Relaxed crystal structures

AgHgOF (Cmcm), relaxed in r2SCAN+rVV10:
{"group": "Cmcm", "cell": {"a": 3.479, "b": 11.629, "c": 6.29}, "sites": [["Hg", "4a", 0, 0, 0], ["O", "4c", 0, 0.1111, 0.25], ["Ag", "4c", 0, 0.7427, 0.25], ["F", "4c", 0, 0.3767, 0.25]]}

Hg2(HF)(OH)2F2 (P21), relaxed in r2SCAN+rVV10:
{"group": "P2_1", "cell": {"a": 6.892, "b": 5.146, "c": 6.696, "beta": 92.45}, "sites": [["Hg", "2a", 0.1298, 0.238, 0.2075], ["Hg", "2a", 0.6399, 0.2555, 0.2176], ["O", "2a", 0.3811, 0.4152, 0.1097], ["O", "2a", 0.886, 0.0584, 0.3166], ["H", "2a", 0.3734, 0.5969, 0.1642], ["H", "2a", 0.8816, 0.8765, 0.259], ["H", "2a", 0.4904, 0.795, 0.372], ["F", "2a", 0.3617, 0.8635, 0.2357], ["F", "2a", 0.8944, 0.6076, 0.1547], ["F", "2a", 0.5937, 0.7159, 0.4678]]}

(H3O)HgF3 (R3c), relaxed in r2SCAN+rVV10:
{"group": "R3c", "cell": {"a": 6.468, "c": 12.63}, "sites": [["Hg", "6a", 0, 0, 0], ["O", "6a", 0, 0, 0.2976], ["F", "18b", 0.355, -0.0305, 0.2744], ["H", "18b", 0.1468, -0.0168, 0.2786]]}

Hg4(HF)(OH)4F4 (P21), relaxed in r2SCAN+rVV10:
{"group": "P2_1", "cell": {"a": 6.883, "b": 5.06, "c": 12.542, "beta": 89.27}, "sites": [["Hg", "2a", 0.1334, 0.2403, 0.1147], ["Hg", "2a", 0.6317, 0.2482, 0.1161], ["Hg", "2a", 0.3625, 0.7592, 0.3474], ["Hg", "2a", 0.8537, 0.7555, 0.344], ["O", "2a", 0.382, 0.4566, 0.0707], ["O", "2a", 0.8809, 0.0343, 0.1594], ["O", "2a", 0.1098, 0.5888, 0.2879], ["O", "2a", 0.6096, 0.9456, 0.4037], ["H", "2a", 0.3825, 0.6321, 0.1096], ["H", "2a", 0.8825, 0.8592, 0.1202], ["H", "2a", 0.1148, 0.4032, 0.3166], ["H", "2a", 0.61, 0.1283, 0.3704], ["H", "2a", 0.0061, 0.2109, 0.433], ["F", "2a", 0.39, 0.8999, 0.1575], ["F", "2a", 0.8834, 0.5913, 0.0714], ["F", "2a", 0.1274, 0.1377, 0.3577], ["F", "2a", 0.6056, 0.3907, 0.3084], ["F", "2a", 0.9067, 0.2921, 0.4839]]}

(H3O)Hg(HF)F3 (P-3m1), relaxed in r2SCAN+rVV10:
{"group": "P-3m1", "cell": {"a": 3.939, "c": 17.416}, "sites": [["Hg", "2d", "1/3", "2/3", 0.0906], ["F", "2d", "2/3", "1/3", 0.0466], ["F", "2c", 0, 0, 0.1378], ["O", "2d", "1/3", "2/3", 0.2388], ["H", "6i", 0.4748, 0.5252, 0.2588], ["F", "2d", "2/3", "1/3", 0.2853], ["H", "2d", "2/3", "1/3", 0.3909], ["F", "2d", "2/3", "1/3", 0.4438]]}

Hg(HF2)F·H2O (P21/m), relaxed in r2SCAN+rVV10:
{"group": "P2_1/m", "cell": {"a": 3.612, "b": 4.135, "c": 10.167, "beta": 90.84}, "sites": [["Hg", "2e", 0.7793, 0.25, 0.1367], ["F", "2e", 0.2435, 0.25, -0.001], ["F", "2e", 0.2867, 0.75, 0.2042], ["F", "2e", 0.0201, 0.75, 0.4053], ["H", "2e", 0.1764, 0.75, 0.3045], ["O", "2e", 0.6444, 0.25, 0.3425], ["H", "4f", 0.7728, 0.4408, 0.382]]}

Hg(HF)F2·H2O (C2/m), relaxed in r2SCAN+rVV10:
{"group": "C2/m", "cell": {"a": 7.797, "b": 4.535, "c": 10.405, "beta": 67.13}, "sites": [["Hg", "4i", 0.0985, 0, 0.1405], ["F", "4i", 0.797, 0, 0.0735], ["F", "4i", 0.4013, 0, 0.1905], ["F", "4i", 0.3507, 0, 0.4213], ["H", "4i", 0.365, 0, 0.3026], ["O", "4i", 0.008, 0, 0.359], ["H", "8j", 0.9332, 0.1787, 0.4014]]}

HgF2·H2O (P4/nmm), relaxed in r2SCAN+rVV10:
{"group": "P4/nmm", "origin": 2, "cell": {"a": 4.063, "c": 14.562}, "sites": [["F", "2a", 0.75, 0.25, 0], ["Hg", "2c", 0.25, 0.25, 0.0912], ["F", "4f", 0.75, 0.25, 0.1826], ["Hg", "2c", 0.75, 0.75, 0.2746], ["O", "4f", 0.75, 0.25, 0.3699], ["H", "8i", 0.25, 0.5627, 0.4134], ["F", "2c", 0.25, 0.25, 0.4754]]}

HgF2·H2O (Pcca), relaxed in r2SCAN+rVV10:
{"group": "Pcca", "cell": {"a": 5.784, "b": 14.66, "c": 5.78}, "sites": [["Hg", "4c", 0, 0.0909, 0.25], ["Hg", "4c", 0, 0.7281, 0.25], ["O", "8f", 0.2227, 0.37, 0.5298], ["H", "8f", 0.1254, 0.4128, 0.4398], ["H", "8f", 0.1863, 0.4125, 0.1272], ["F", "4c", 0, 0.4723, 0.25], ["F", "4d", 0.25, 0, 0.4604], ["F", "8f", 0.2177, 0.1813, 0.5001]]}

HgF2·H2O (P21/c), relaxed in r2SCAN:
{"group": "P2_1/c", "cell": {"a": 14.145, "b": 6.108, "c": 6.088, "beta": 88.96}, "sites": [["Hg", "4e", 0.0831, -0.0397, 0.2179], ["Hg", "4e", 0.2775, 0.0327, 0.709], ["F", "4e", -0.0117, 0.751, 0.0454], ["F", "4e", 0.2037, 0.1173, 0.3412], ["F", "4e", 0.1566, 0.8815, 0.8473], ["O", "4e", 0.3777, 0.2325, 0.5188], ["H", "4e", 0.42, 0.1366, 0.4277], ["H", "4e", 0.4188, 0.3275, 0.6103], ["O", "4e", 0.357, 0.7739, 0.9698], ["H", "4e", 0.3991, 0.8597, 0.0633], ["H", "4e", 0.4012, 0.6859, 0.8791], ["F", "4e", 0.4652, -0.0075, 0.2462]]}

HgF2·H2O (P21/c), relaxed in r2SCAN+rVV10:
{"group": "P2_1/c", "cell": {"a": 13.109, "b": 6.189, "c": 6.003, "beta": 90.05}, "sites": [["Hg", "4e", 0.0687, -0.0528, 0.2255], ["Hg", "4e", 0.2707, 0.0477, 0.7027], ["F", "4e", -0.0303, 0.7297, 0.01], ["F", "4e", 0.2162, 0.0853, 0.2894], ["F", "4e", 0.1284, 0.9108, 0.8096], ["O", "4e", 0.3791, 0.242, 0.5027], ["H", "4e", 0.4235, 0.141, 0.4168], ["H", "4e", 0.4231, 0.3376, 0.5952], ["O", "4e", 0.3407, 0.775, 0.9652], ["H", "4e", 0.386, 0.8582, 0.064], ["H", "4e", 0.3886, 0.6866, 0.8767], ["F", "4e", 0.4648, -0.0227, 0.2451]]}

HgF2·H2O (P21/m), relaxed in r2SCAN+rVV10:
{"group": "P2_1/m", "cell": {"a": 4.074, "b": 3.843, "c": 7.98, "beta": 92.62}, "sites": [["Hg", "2e", 0.2198, 0.25, 0.17], ["F", "2e", 0.7564, 0.25, 0.0202], ["F", "2e", 0.9458, 0.75, 0.314], ["O", "2e", 0.564, 0.25, 0.3814], ["H", "4f", 0.7091, 0.4582, 0.3707]]}

HgF2·H2O (Pnma), relaxed in r2SCAN+rVV10:
{"group": "Pnma", "cell": {"a": 5.477, "b": 3.804, "c": 11.851}, "sites": [["Hg", "4c", -0.0365, 0.25, 0.1239], ["F", "4c", 0.1975, 0.25, 0.9642], ["F", "4c", 0.2533, 0.75, 0.1515], ["O", "4c", 0.0475, 0.25, 0.3166], ["H", "8d", -0.0466, 0.46, 0.3433]]}

HgF2·H2O (P21), relaxed in r2SCAN+rVV10:
{"group": "P2_1", "cell": {"a": 3.474, "b": 8.869, "c": 8.181, "beta": 100}, "sites": [["Hg", "2a", 0.0486, 0, 0.1106], ["Hg", "2a", 0.3557, 0.1475, 0.7081], ["O", "2a", 0.0157, 0.9476, 0.6], ["O", "2a", 0.4695, 0.6759, 0.8206], ["H", "2a", 0.1477, 0.4727, 0.5066], ["H", "2a", 0.1642, 0.8583, 0.5706], ["H", "2a", 0.4236, 0.6858, 0.6972], ["H", "2a", 0.4973, 0.7787, 0.8699], ["F", "2a", 0.0817, 0.717, 0.1133], ["F", "2a", 0.3122, 0.7065, 0.5101], ["F", "2a", 0.3523, 0.4069, 0.7064], ["F", "2a", 0.4934, 0.9469, 0.9256]]}
